Relaxed point defects in LaAl3O6 (C2/c)

Each is one defect in a periodic cell, named by the atoms that it adds and removes. Nearby atoms may have rearranged, and its site needn't be the most stable one. Unless it was free, the lattice is the bulk crystal's, which may come from another functional.

Nb in place of one Al atom (Al23La8NbO48, charge -2, atomic moments summing to 1.6 μB), relaxed in HSE06:
80
Lattice="-10.7848 0 0.0197 -3.0137 8.8877 5.4524 3.0137 8.8877 -5.4524" pbc="T T T"
Al -0.681 8.335 -4.495
O -7.074 8.203 -4.378
La 2.052 10.628 -4.188
Al -8.486 7.243 -4.076
O 0.86 8.135 -3.674
Al -5.493 8.399 -3.625
O -1.806 8.239 -3.084
O -7.541 12.405 -2.86
O -4.735 7.02 -2.819
O 0.274 11.362 -2.775
O -8.17 6.342 -2.661
O -0.537 5.235 -2.567
O -2.91 10.705 -2.582
O -0.465 14.009 -2.282
O -5.853 9.446 -2.224
Al -7.464 4.951 -1.889
O -8.643 9.573 -1.772
O -3.206 14.168 -1.807
O -3.091 5.147 -1.727
Al -2.195 9.356 -1.744
Al -7.659 13.751 -1.689
La 0.754 7.127 -1.402
Al -4.665 15.02 -1.402
Al -4.482 6.155 -1.35
Al 0.745 10.523 -1.348
La -4.656 11.603 -1.297
Al -10.013 2.072 -1.19
La -4.405 2.938 -1.129
O -5.87 5.108 -1.128
O -6.015 13.962 -1.014
Al -1.66 14.019 -0.971
Al -1.494 4.717 -0.9
Al -7.099 9.409 -0.937
O -0.637 9.526 -0.942
O -0.247 3.472 -0.52
O -8.46 5.096 -0.439
O -3.201 0.63 -0.288
O -3.31 9.423 -0.321
O -8.688 13.904 -0.243
O -1.019 15.444 -0.184
O -6.259 1.902 -0.09
O -0.99 6.197 -0.095
O -6.451 10.761 -0.028
O -4.387 15.892 0.062
O -4.381 6.906 0.188
O -9.667 11.293 0.163
O -2.055 12.848 0.29
O -7.477 17.204 0.334
O -2.514 3.775 0.382
O -7.494 8.246 0.356
Nb -9.363 3.774 0.85
O -10.163 8.053 0.964
Al -3.687 8.29 1
O -4.725 12.549 1.005
Al -9.045 12.701 0.989
O -4.965 3.838 1.192
La -6.335 5.997 1.23
Al -6.25 2.695 1.432
Al -11.519 7.037 1.391
Al -6.124 11.582 1.443
La -5.998 14.894 1.434
La -11.463 10.443 1.487
Al -3.113 12.851 1.723
O -2.091 8.085 1.752
Al -8.629 8.342 1.763
O -7.5 12.571 1.845
O -7.593 3.706 1.902
Al -3.359 3.926 1.92
O -10.238 12.651 2.308
O -4.782 8.322 2.402
O -2.444 11.46 2.539
O -7.993 6.963 2.592
O -11.233 6.285 2.91
O -5.78 10.843 2.948
O -9.087 9.493 3.022
Al -5.097 9.439 3.718
O -11.687 9.745 3.791
La -12.917 7.446 4.178
Al -10.097 9.503 4.519
O -3.523 9.672 4.477

Nb in place of one Al atom (Al23La8NbO48, charge -3, atomic moments summing to 1 μB), loosely relaxed in HSE06:
80
Lattice="-10.7848 0 0.0197 -3.0137 8.8877 5.4524 3.0137 8.8877 -5.4524" pbc="T T T"
Al -0.67 8.368 -4.489
O -7.131 8.08 -4.28
La 2.182 10.627 -4.212
Al 2.239 7.092 -4.084
O 0.848 8.066 -3.663
Al -5.53 8.354 -3.619
O -1.821 8.311 -3.094
O -7.362 12.385 -2.869
O -4.737 6.991 -2.834
O 0.338 11.333 -2.831
O -8.393 6.059 -2.702
O -0.678 5.19 -2.601
O -2.938 10.782 -2.53
O -0.465 13.94 -2.294
O -5.893 9.415 -2.223
Al -7.68 4.691 -1.757
O -8.655 9.52 -1.768
O -3.217 14.18 -1.805
O -3.157 5.144 -1.669
Al -2.223 9.402 -1.733
Al -7.623 13.741 -1.724
Al -4.594 6.113 -1.355
La -10.002 7.178 -1.358
Al 0.756 10.524 -1.379
La -4.824 11.655 -1.421
Al -4.658 15.05 -1.374
Al -9.889 2.152 -1.221
La -4.449 2.914 -1.162
O -5.98 5.059 -1.131
O -6.003 13.985 -0.999
Al -1.655 14.015 -0.998
Al -1.518 4.714 -0.894
Al -7.119 9.4 -0.913
O -0.652 9.581 -0.948
O -0.216 3.505 -0.5
O -3.144 0.633 -0.288
O -3.322 9.388 -0.326
O -8.674 13.894 -0.288
O -1.016 15.463 -0.251
O -8.441 5.57 -0.208
O -0.961 6.203 -0.109
O -6.168 1.773 0.002
O -6.484 10.761 -0.028
O -9.613 11.301 0.11
O -4.389 15.916 0.09
O -4.464 6.92 0.161
O -2.007 12.892 0.317
O -7.6 17.188 0.284
O -2.486 3.756 0.366
O -7.51 8.295 0.406
Nb -9.232 3.918 0.622
O -4.709 12.523 0.918
O -10.199 8.13 1.013
Al -3.715 8.277 0.994
Al -9.007 12.706 0.964
O -4.944 3.831 1.153
La -6.387 6.032 1.221
Al -6.226 2.706 1.434
Al -11.535 7.056 1.387
Al -6.088 11.572 1.431
La -11.446 10.531 1.465
La -5.922 14.853 1.514
Al -3.127 12.834 1.695
O -7.581 3.733 1.838
O -2.143 8.025 1.769
Al -8.646 8.374 1.799
O -7.452 12.59 1.815
Al -3.342 3.891 1.888
O -10.183 12.586 2.272
O -4.808 8.372 2.389
O -2.503 11.423 2.496
O -8.021 6.998 2.635
O -11.214 6.265 2.878
O -5.736 10.894 2.965
O -9.024 9.544 3.063
Al -5.035 9.482 3.727
O -11.651 9.733 3.721
La -12.847 7.479 4.227
Al -10.099 9.513 4.524
O -3.45 9.706 4.48

Nb in place of one Al atom (Al23La8NbO48, charge -4, atomic moments summing to 1.8 μB), relaxed in HSE06:
80
Lattice="-10.7848 0 0.0197 -3.0137 8.8877 5.4524 3.0137 8.8877 -5.4524" pbc="T T T"
Al -0.64 8.408 -4.459
O -7.106 8.031 -4.279
La 2.179 10.746 -4.301
Al 2.239 7.089 -4.077
O 0.853 8.05 -3.629
Al -5.517 8.345 -3.623
O -1.818 8.358 -3.094
O -4.704 6.978 -2.847
O 0.366 11.372 -2.833
O -0.717 5.18 -2.676
O -8.385 6.022 -2.718
O -7.188 12.346 -2.692
O -2.96 10.807 -2.487
O -0.451 13.963 -2.27
O -5.881 9.372 -2.199
Al -7.703 4.635 -1.751
O -8.641 9.517 -1.79
O -3.207 14.236 -1.804
Al -2.215 9.422 -1.714
Al -7.57 13.763 -1.677
O -3.156 5.129 -1.646
La -4.936 11.686 -1.497
Al -4.606 6.094 -1.367
Al -9.995 10.538 -1.384
Al -4.63 15.11 -1.355
La -9.874 7.181 -1.282
La -4.455 2.906 -1.173
O -5.982 5.023 -1.154
Al -1.659 14.039 -0.996
Al -1.483 4.718 -0.927
Al -7.125 9.386 -0.917
O -0.638 9.641 -0.946
O -5.976 14.066 -0.934
O -0.252 3.44 -0.659
O -3.116 0.67 -0.272
O -3.29 9.315 -0.316
O -8.663 13.93 -0.28
O -1.034 15.489 -0.253
O -8.476 5.585 -0.217
O -0.918 6.216 -0.154
O -6.133 1.764 0.033
O -6.476 10.706 0.004
O -9.55 11.314 0.08
O -4.353 15.969 0.103
O -4.533 6.898 0.151
O -1.981 12.909 0.313
O -7.6 17.208 0.274
O -2.396 3.831 0.425
O -7.598 8.278 0.381
Nb -9.212 3.767 0.634
O -4.698 12.49 0.865
Al -3.749 8.232 0.992
Al -8.973 12.718 0.953
O -4.89 3.819 1.138
O -10.249 8.165 1.072
La -6.48 6.007 1.18
Al -0.773 7.028 1.357
La -11.404 10.561 1.429
Al -6.063 11.558 1.428
Al -6.186 2.718 1.459
La -5.85 14.867 1.546
Al -3.129 12.803 1.658
O -7.488 3.811 1.84
O -2.214 7.893 1.789
Al -8.676 8.406 1.823
O -7.417 12.596 1.8
Al -3.313 3.932 1.903
O -10.16 12.579 2.238
O -4.876 8.39 2.35
O -2.522 11.356 2.413
O -8.037 7.041 2.657
O -11.195 6.206 2.842
O -5.721 10.911 2.978
O -9.004 9.605 3.078
Al -5.036 9.472 3.711
O -11.651 9.671 3.65
La -12.827 7.438 4.234
Al -12.917 10.986 4.158
O -3.443 9.642 4.441
Al -10.125 9.562 4.534
